Relaxed structures from a DFT study of a free-standing (001) film of 3 cation layers cut from polar orthorhombic (Pca21) Hf0.5Zr0.5O2; polar axis c, Hf and Zr in alternate planes, with 2 H2O taken up on each face and 1 × (H⁺ taken off on the positive face and H⁺ added on the negative face) per 26 Å² cell

They can include metastable forms, forms that only their symmetry keeps from distorting, and reference structures, such as a clean host or a free molecule. Many lattices were held, and may come from another functional. Learned potentials proposed many of the starting structures, and made any amorphous part.

A film (8 H, 3 Hf, 16 O and 3 Zr atoms), relaxed in r2SCAN+rVV10:
30
Lattice="5.0381 0 0 -0.0016 5.2489 0 0 0 23.7" pbc="T T F"
H 2.4 1.234 6.978
O 2.146 1.438 7.883
O 2.871 4.073 7.917
H 3.605 4.732 7.931
H 1.028 2.62 8.092
O 0.444 3.281 8.545
O 4.657 0.699 8.663
Hf 1.359 5.075 9.148
Zr 3.667 2.405 9.151
O 2.285 1.239 10.402
O 2.704 3.869 10.449
O 0.361 4.586 11
O 4.607 1.981 11.07
Hf 3.699 0.179 11.675
Zr 1.309 2.809 11.692
O 2.283 1.381 12.993
O 2.739 4.047 12.982
O 4.706 0.741 13.493
O 0.297 3.405 13.479
Zr 3.685 2.454 14.21
Hf 1.355 5.06 14.18
O 2.266 3.506 15.425
O 2.699 0.857 15.494
H 4.182 0.034 15.835
H 1.55 2.937 15.774
O 4.93 2.436 15.981
O 0.054 4.938 16.013
H 4.977 3.95 16.22
H 2.336 1.006 16.371
H 4.658 1.892 16.722

A film (8 H, 3 Hf, 16 O and 3 Zr atoms), relaxed in r2SCAN+rVV10:
30
Lattice="5.0381 0 0 -0.0016 5.2489 0 0 0 23.4" pbc="T T F"
H 2.394 1.22 7.024
O 2.147 1.417 7.932
O 2.871 4.049 7.96
H 3.604 4.707 7.976
H 1.032 2.601 8.159
O 0.45 3.261 8.616
O 4.656 0.677 8.743
Zr 3.666 2.389 9.209
Hf 1.367 5.059 9.206
O 2.286 1.234 10.443
O 2.717 3.865 10.49
O 0.381 4.579 11.086
O 4.603 1.975 11.152
Hf 3.7 0.167 11.73
Zr 1.323 2.797 11.748
O 2.291 1.343 13.004
O 2.748 4.008 13.011
O 4.682 0.694 13.596
O 0.368 3.345 13.602
Hf 1.382 5.066 14.221
Zr 3.688 2.441 14.262
O 2.203 1.294 15.514
O 2.67 3.906 15.489
H 0.588 2.045 15.984
O 4.68 2.24 16.121
O 0.306 4.774 16.193
H 4.716 0.253 16.344
H 4.908 3.872 16.292
H 2.499 0.992 16.376
H 2.4 3.643 16.371

A film (8 H, 3 Hf, 16 O and 3 Zr atoms), relaxed in r2SCAN+rVV10:
30
Lattice="5.0381 0 0 -0.0016 5.2489 0 0 0 23.8" pbc="T T F"
H 2.403 1.218 7.003
O 2.151 1.421 7.908
O 2.876 4.058 7.946
H 3.61 4.717 7.961
H 1.033 2.605 8.123
O 0.451 3.266 8.578
O 4.661 0.684 8.702
Zr 3.67 2.392 9.181
Hf 1.366 5.061 9.179
O 2.29 1.23 10.424
O 2.713 3.861 10.479
O 0.373 4.573 11.041
O 4.61 1.976 11.104
Hf 3.707 0.167 11.704
Zr 1.317 2.796 11.723
O 2.307 1.373 12.993
O 2.772 4.022 13.02
O 4.753 0.735 13.507
O 0.354 3.355 13.555
Zr 3.69 2.431 14.194
Hf 1.37 5.049 14.243
O 2.72 0.894 15.466
O 2.392 3.522 15.523
H 3.336 0.279 15.897
H 1.749 2.926 15.935
O 0.183 5.104 16.037
O 4.943 2.291 16.156
H 0.035 1.244 16.263
H 0.698 4.712 16.748
H 4.291 2.596 16.797
